Relaxed point defects in SrSnBe4O7 (P63mc)

Each is one defect in a periodic cell, named by the atoms that it adds and removes. Nearby atoms may have rearranged, and its site needn't be the most stable one. Unless it was free, the lattice is the bulk crystal's, which may come from another functional.

One O vacancy (Be32O55Sn8Sr8), relaxed in r2SCAN+rVV10:
103
Lattice="-5.5162 0 8.9909 -5.5162 0 -8.9909 16.5485 -9.5543 0" pbc="T T T"
Be 2.767 -4.776 -8.427
Be -5.519 -0.006 -8.426
Sr 8.256 -8.029 -7.876
Sr 0.05 -3.138 -7.886
O 4.105 -5.501 -7.815
O -4.218 -0.803 -7.82
Be 4.149 -5.569 -6.18
Be -4.141 -0.806 -6.189
O 6.841 -7.14 -5.694
O -1.436 -2.351 -5.68
O 2.773 -4.773 -5.593
O -5.515 -0.015 -5.588
Sn 8.253 -7.964 -4.476
Sn 0.006 -3.176 -4.493
Be 2.763 -4.779 -3.942
Be -5.515 -0.004 -3.933
Sr -2.759 -1.585 -3.377
O 6.801 -8.779 -3.3
O 9.723 -8.796 -3.318
O 12.337 -8.804 -3.325
Sr 5.513 -6.375 -3.262
O 2.742 -6.284 -3.334
O 8.252 -6.287 -3.305
O -1.43 -4.048 -3.325
O 1.451 -4.026 -3.33
O 4.062 -4.015 -3.339
O -5.507 -1.511 -3.33
O 0.02 -1.508 -3.319
Be 9.641 -8.753 -1.677
Be 12.393 -8.771 -1.694
Be 2.755 -6.39 -1.708
Be -1.385 -3.996 -1.685
Be 1.381 -3.981 -1.705
Be 4.154 -3.967 -1.712
Be -5.516 -1.573 -1.697
Be 0.006 -1.577 -1.684
Be 6.848 -8.707 -1.645
Be 8.208 -6.36 -1.645
O 8.253 -9.462 -1.176
O 13.777 -9.49 -1.19
O 4.047 -7.223 -1.236
O 9.564 -7.195 -1.175
O 0.012 -4.71 -1.18
O 5.522 -4.671 -1.238
O -4.2 -2.411 -1.19
O -1.312 -2.429 -1.201
O 1.323 -2.433 -1.182
O 11.02 -9.55 -1.102
O 6.876 -7.155 -1.124
O 2.76 -4.777 -1.125
Sn 11.029 -6.382 0.004
Sn -8.266 -1.583 -0.004
Sn -2.751 -1.596 -0.009
Sn 5.284 -6.236 0.19
Be 2.673 -4.727 0.468
Be 11.025 -9.551 0.561
Sr 8.181 -7.909 1.082
Sr -0.029 -3.169 1.124
O 5.541 -8.095 1.201
O 11.041 -8.049 1.176
O 1.546 -5.583 1.159
O 7.027 -5.534 1.196
O -2.745 -3.261 1.174
O 2.853 -3.323 1.158
O -6.814 -0.768 1.174
O -4.209 -0.753 1.174
O -1.311 -0.766 1.178
Be 5.526 -7.994 2.803
Be 11.026 -7.971 2.812
Be 1.41 -5.591 2.807
Be 6.931 -5.57 2.797
Be -2.748 -3.197 2.809
Be 2.787 -3.207 2.802
Be -6.889 -0.784 2.806
Be -4.146 -0.79 2.812
Be -1.367 -0.796 2.814
Be 4.152 -5.583 2.999
O 4.187 -7.127 3.294
O 6.819 -7.123 3.327
O 9.716 -7.127 3.3
O 0.033 -4.848 3.281
O 5.511 -4.839 3.274
O -4.072 -2.356 3.3
O -1.432 -2.357 3.305
O 1.456 -2.378 3.278
O -8.281 -0.075 3.295
O -2.758 -0.073 3.316
O 2.794 -4.798 3.39
O -5.515 -0.001 3.397
Sn 8.278 -7.963 4.486
Sn 0.012 -3.194 4.488
Be 11.03 -9.551 5.064
Be 2.761 -4.783 5.086
Sr -2.755 -1.585 5.623
O 9.709 -8.831 5.66
Sr 5.532 -6.391 5.659
O 1.48 -3.998 5.659
Be 9.652 -8.764 7.301
Be 1.387 -3.98 7.303
O 6.933 -7.205 7.784
O -1.327 -2.403 7.777
O 2.763 -4.763 7.893
O -5.531 -0.01 7.896
